Relaxed structures: Pbcn CaNb2O6(110) on Fd-3m Si(100)

1 cell of CaNb2O6(110) on 6 of Si(100), with [001] along [001]; the film is strained by +4.3% and +1.6% in the plane and −2.2% along its normal. The learned potential PET-MAD placed the film on the substrate, for up to three pairs of terminations. DFT then relaxed up to 6 Å on each side of the interface, with the rest of the substrate held and the rest of the film rigid, and the same atoms of each slab alone.

The interface (16 Ca, 12 H, 32 Nb, 96 O and 102 Si atoms), relaxed in r2SCAN+rVV10:
258
Lattice="3.8403 3.8403 0 -11.5209 11.5209 0 0 0 60.48" pbc="T T F"
H -1.918 5.5 7.815
H 1.923 5.5 7.815
H -5.758 9.34 7.815
H -1.918 9.34 7.815
H -9.598 13.18 7.815
H -5.758 13.18 7.815
H -1.926 3.691 8.965
H 1.915 3.691 8.965
H -5.766 7.531 8.965
H -1.926 7.531 8.965
H -9.606 11.371 8.965
H -5.766 11.371 8.965
Si -1.92 2.223 9.189
Si 1.92 2.223 9.189
Si -5.761 6.063 9.189
Si -1.92 6.063 9.189
Si -9.601 9.904 9.189
Si -5.761 9.904 9.189
Si -0.001 1.895 10.48
Si -3.842 5.736 10.48
Si -0.001 5.736 10.48
Si -7.682 9.576 10.48
Si -3.842 9.576 10.48
Si -7.682 13.416 10.48
Si 0 3.818 11.836
Si -3.84 7.658 11.836
Si 0 7.658 11.836
Si -7.68 11.498 11.836
Si -3.84 11.498 11.836
Si -7.68 15.339 11.836
Si -1.92 3.842 13.192
Si 1.92 3.842 13.192
Si -5.761 7.683 13.192
Si -1.92 7.683 13.192
Si -9.601 11.523 13.192
Si -5.761 11.523 13.192
Si -1.92 1.92 14.547
Si 1.92 1.92 14.547
Si -5.76 5.76 14.547
Si -1.92 5.76 14.547
Si -9.601 9.601 14.547
Si -5.76 9.601 14.547
Si 0 1.92 15.905
Si -3.84 5.76 15.905
Si 0 5.76 15.905
Si -7.681 9.601 15.905
Si -3.84 9.601 15.905
Si -7.681 13.441 15.905
Si 0 0 17.262
Si -3.84 3.84 17.262
Si 0 3.84 17.262
Si -7.681 7.681 17.262
Si -3.84 7.681 17.262
Si -7.681 11.521 17.262
Si -1.92 3.84 18.62
Si 1.92 3.84 18.62
Si -5.76 7.681 18.62
Si -1.92 7.681 18.62
Si -9.601 11.521 18.62
Si -5.76 11.521 18.62
Si -1.92 1.92 19.978
Si 1.92 1.92 19.978
Si -5.76 5.76 19.978
Si -1.92 5.76 19.978
Si -9.601 9.601 19.978
Si -5.76 9.601 19.978
Si 0 1.92 21.335
Si -3.84 5.76 21.335
Si 0 5.76 21.335
Si -7.681 9.601 21.335
Si -3.84 9.601 21.335
Si -7.681 13.441 21.335
Si 0 0 22.693
Si -3.84 3.84 22.693
Si 0 3.84 22.693
Si -7.681 7.681 22.693
Si -3.84 7.681 22.693
Si -7.681 11.521 22.693
Si -1.92 3.84 24.051
Si 1.92 3.84 24.051
Si -5.76 7.681 24.051
Si -1.92 7.681 24.051
Si -9.601 11.521 24.051
Si -5.76 11.521 24.051
Si -1.92 1.92 25.409
Si 1.92 1.92 25.409
Si -5.76 5.76 25.409
Si -1.92 5.76 25.409
Si -9.601 9.601 25.409
Si -5.76 9.601 25.409
Si -0.004 5.736 26.721
Si -3.838 9.592 26.708
Si -7.677 13.482 26.735
Si -0.012 1.89 26.817
Si -3.836 5.778 26.801
Si -7.675 9.614 26.823
Si -0.007 3.864 28.115
Si -7.582 7.598 28.1
Si 0.001 7.624 28.075
Si -3.882 7.759 28.138
Si -7.706 11.63 28.125
Si -7.711 15.302 28.209
Si -5.697 11.475 29.343
Si -1.935 3.745 29.445
Si -1.922 7.751 29.414
Si 1.843 3.808 29.57
Si -5.74 7.699 29.619
Si -9.614 11.664 29.581
Si -2.411 5.771 30.545
Si -8.887 9.611 30.461
Si -6.406 9.683 30.745
Si -5.102 5.712 30.845
Si -1.536 1.886 30.864
Si 1.129 1.99 31.012
O -5.806 13.195 31.943
O -1.547 5.911 31.954
O -7.317 7.725 32.509
O -1.808 9.321 32.456
O -9.518 13.487 32.507
O -0.171 3.527 32.627
Nb 0.291 5.303 32.624
Nb -5.279 11.337 32.561
Ca -9.2 11.173 33.214
Ca -3.308 5.396 33.361
O 0.622 6.984 33.644
O -6.941 10.983 33.675
O 1.933 4.77 33.822
O -4.744 9.603 33.763
Nb -2.865 9.294 34.106
Nb 2.295 2.923 34.238
O -8.689 8.888 34.335
O -1.24 4.911 34.443
O -3.133 7.422 34.389
O -7.321 14.687 34.403
Nb -1.357 3.043 34.511
Nb -6.83 9.101 34.459
O -6.181 7.271 34.895
O 0.441 2.372 34.968
O -4.854 5.203 35.135
O -8.98 12.537 35.147
Ca -0.731 6.682 35.806
Ca -6.615 12.278 35.788
O -2.18 2.901 36.108
O -6.73 9.849 36.079
Nb -4.322 6.805 36.162
Nb -10.569 11.995 36.162
O 2.737 3.812 36.311
O -3.83 8.824 36.313
O -2.864 6.036 36.853
O -9.821 10.537 36.876
O -0.024 4.622 37.048
O -4.608 11.571 37.03
O 1.017 1.81 37.563
O -5.644 6.688 37.559
Nb 1.445 3.926 37.766
Nb -3.904 10.11 37.76
O -0.625 7.581 37.938
O -7.576 12.157 37.929
Ca -2.072 3.989 38.137
Ca -7.803 9.767 38.147
O 2.076 5.482 38.706
O -5.46 9.481 38.715
O -3.303 8.147 39.081
O -8.117 14.832 39.09
O 0.369 3.363 39.448
O -7.187 7.362 39.44
Nb -1.487 7.647 39.506
Nb -7.629 13.005 39.503
Nb 0.114 1.444 39.674
O -1.739 5.728 39.733
Nb -5.265 7.6 39.677
O -5.707 13.247 39.739
O -4.779 5.778 40.094
O -9.595 12.456 40.099
O -3.448 3.61 40.472
O -7.437 11.13 40.467
Ca 0.701 5.107 41.038
Ca -5.091 10.845 41.03
O -0.752 1.512 41.242
O -5.319 8.452 41.249
Nb -2.818 5.165 41.415
Nb -8.996 10.498 41.42
O -2.395 7.281 41.616
O -7.251 13.915 41.621
O 1.454 3.14 42.25
O -1.354 4.478 42.173
O -8.297 9.046 42.183
O -3.128 10.092 42.241
O -4.171 5.215 42.799
O -9.031 11.858 42.804
Nb -2.431 8.636 43.001
Nb -8.603 13.973 43.006
O 0.848 6.108 43.179
O -6.103 10.684 43.169
Ca -0.599 2.516 43.377
Ca -6.33 8.294 43.388
O 3.549 4.009 43.947
O -3.987 8.008 43.955
O -1.83 6.674 44.321
O -6.644 13.359 44.331
O 1.842 1.89 44.688
O -5.713 5.889 44.68
Nb -0.014 6.173 44.747
Nb -6.155 11.532 44.744
Nb -3.792 6.127 44.917
Nb -9.934 11.491 44.914
O -0.266 4.255 44.973
O -4.234 11.774 44.979
O -3.306 4.304 45.335
O -8.122 10.982 45.34
O -1.975 2.137 45.713
O -5.964 9.657 45.707
Ca 2.174 3.634 46.278
Ca -3.618 9.371 46.27
O -3.846 6.979 46.489
O -10.799 11.56 46.482
Nb -1.344 3.692 46.656
Nb -7.523 9.025 46.66
O -0.921 5.808 46.856
O -5.778 12.442 46.861
O 0.126 2.989 47.38
O -6.808 7.564 47.39
O -1.604 8.594 47.508
O -8.571 13.138 47.507
O -2.67 3.757 48.047
O -7.581 10.362 48.045
Nb -0.88 7.14 48.256
Nb -7.118 12.412 48.257
Ca 0.876 0.983 48.533
O 2.342 4.653 48.508
Ca -4.808 6.821 48.537
O -4.637 9.198 48.508
O -2.485 6.567 49.228
O -6.547 14.023 49.223
O -0.301 5.258 49.505
O -5.236 11.84 49.507
O -4.142 4.346 50.005
O -8.164 11.838 50.002
O 1.468 2.653 50.067
Nb 1.513 4.857 50.111
Nb -4.836 10.024 50.112
O -2.635 10.066 50.073
Nb -2.244 4.739 50.212
Nb -8.559 9.939 50.212
O -1.751 2.86 50.642
O -6.679 9.454 50.641
O -0.52 0.684 51.127
O -4.51 8.219 51.134
Ca -2.205 7.884 51.364
Ca -7.868 13.743 51.362
Nb 0.44 2.361 51.616
Nb -6.184 7.254 51.625
O -2.257 5.604 51.738
O -9.427 9.955 51.737
O 0.475 4.226 51.822
O -4.206 11.069 51.825
O 1.768 1.8 52.656
O -5.622 5.926 52.665

The strained slab of Pbcn CaNb2O6(110) alone (16 Ca, 32 Nb and 96 O atoms), relaxed in r2SCAN+rVV10:
144
Lattice="3.8403 3.8403 0 -11.5209 11.5209 0 0 0 34.56" pbc="T T F"
O -1.649 5.814 6.831
O -5.773 13.209 6.827
O -0.365 3.388 7.683
O -7.188 8.086 7.679
O -1.986 9.201 7.754
O -9.164 13.547 7.754
Nb -0.327 5.259 7.871
Nb -5.218 11.887 7.867
Ca -3.536 5.401 8.141
Ca -9.203 11.256 8.138
O 0.612 6.937 8.389
O -6.898 10.95 8.389
O 1.855 4.771 8.855
O -4.732 9.707 8.851
Nb 2.341 2.891 9.277
Nb -2.853 9.22 9.276
Nb -1.406 2.778 9.379
O -1.37 4.968 9.413
O -8.768 9.092 9.409
Nb -6.58 9.129 9.377
O -3.242 7.314 9.486
O -7.274 14.798 9.485
O 0.41 2.362 9.991
O -6.163 7.311 9.988
O -4.865 5.129 10.264
O -8.93 12.581 10.261
Ca -0.766 6.652 10.94
Ca -6.613 12.325 10.935
O -2.226 2.975 10.99
O -6.773 9.943 10.99
Nb -4.297 6.75 11.23
Nb -10.545 12.009 11.231
O 2.78 3.875 11.445
O -3.844 8.786 11.445
O -2.844 6.02 11.978
O -9.819 10.555 11.978
O -0.017 4.644 12.101
O -4.608 11.584 12.091
O 1.022 1.825 12.631
O -5.639 6.702 12.627
Nb 1.45 3.94 12.834
Nb -3.899 10.124 12.828
O -0.62 7.595 13.006
O -7.57 12.171 12.997
Ca -2.067 4.003 13.205
Ca -7.797 9.781 13.215
O 2.081 5.497 13.774
O -5.455 9.495 13.783
O -3.298 8.162 14.149
O -8.112 14.846 14.158
O 0.374 3.377 14.516
O -7.181 7.376 14.508
Nb -1.482 7.661 14.574
Nb -7.623 13.019 14.571
Nb 0.119 1.458 14.741
Nb -5.26 7.614 14.745
O -1.733 5.742 14.801
O -5.702 13.261 14.807
O -4.774 5.792 15.162
O -9.59 12.47 15.167
O -3.443 3.625 15.54
O -7.432 11.145 15.535
Ca 0.706 5.121 16.106
Ca -5.085 10.859 16.098
O -0.746 1.526 16.31
O -5.314 8.466 16.317
Nb -2.812 5.179 16.483
Nb -8.991 10.513 16.488
O -2.389 7.295 16.684
O -7.246 13.929 16.689
O -1.349 4.492 17.241
O 1.459 3.154 17.317
O -8.292 9.06 17.251
O -3.122 10.106 17.309
O -4.166 5.229 17.867
O -9.025 11.872 17.872
Nb -2.426 8.65 18.068
Nb -8.598 13.988 18.074
O 0.854 6.122 18.247
O -6.097 10.698 18.237
Ca -0.593 2.53 18.445
Ca -6.324 8.308 18.456
O 3.554 4.023 19.015
O -3.982 8.022 19.023
O -1.825 6.688 19.389
O -6.638 13.373 19.399
O -5.708 5.903 19.748
O 1.847 1.904 19.756
Nb -0.009 6.188 19.815
Nb -6.15 11.546 19.811
O -0.26 4.269 20.041
Nb -3.787 6.141 19.985
Nb -9.929 11.505 19.982
O -4.229 11.788 20.047
O -3.3 4.319 20.403
O -8.116 10.996 20.408
O -1.969 2.151 20.78
O -5.959 9.672 20.775
Ca 2.18 3.648 21.346
Ca -3.612 9.386 21.338
O -10.794 11.574 21.55
O -3.841 6.993 21.557
Nb -1.339 3.706 21.724
Nb -7.518 9.039 21.728
O -0.916 5.822 21.924
O -5.773 12.456 21.929
O 0.131 3.003 22.448
O -6.803 7.579 22.458
O -1.598 8.609 22.576
O -8.565 13.152 22.575
O -2.665 3.772 23.115
O -7.576 10.377 23.113
Nb -0.875 7.155 23.324
Nb -7.113 12.427 23.325
Ca 0.881 0.997 23.601
O 2.348 4.668 23.576
Ca -4.803 6.836 23.605
O -4.631 9.212 23.576
O -2.48 6.581 24.296
O -6.541 14.037 24.291
O -0.295 5.272 24.573
O -5.231 11.855 24.574
O 1.474 2.667 25.135
O -4.137 4.361 25.073
O -2.63 10.081 25.141
O -8.158 11.852 25.07
Nb 1.519 4.871 25.179
Nb -4.83 10.038 25.18
Nb -2.239 4.753 25.28
Nb -8.554 9.953 25.28
O -1.745 2.874 25.71
O -6.674 9.468 25.709
O -0.514 0.698 26.195
O -4.505 8.233 26.201
Ca -2.2 7.899 26.431
Ca -7.862 13.757 26.43
Nb 0.445 2.375 26.684
Nb -6.178 7.269 26.693
O -2.252 5.619 26.806
O -9.422 9.969 26.805
O 0.481 4.24 26.89
O -4.2 11.083 26.893
O 1.773 1.814 27.724
O -5.616 5.94 27.733
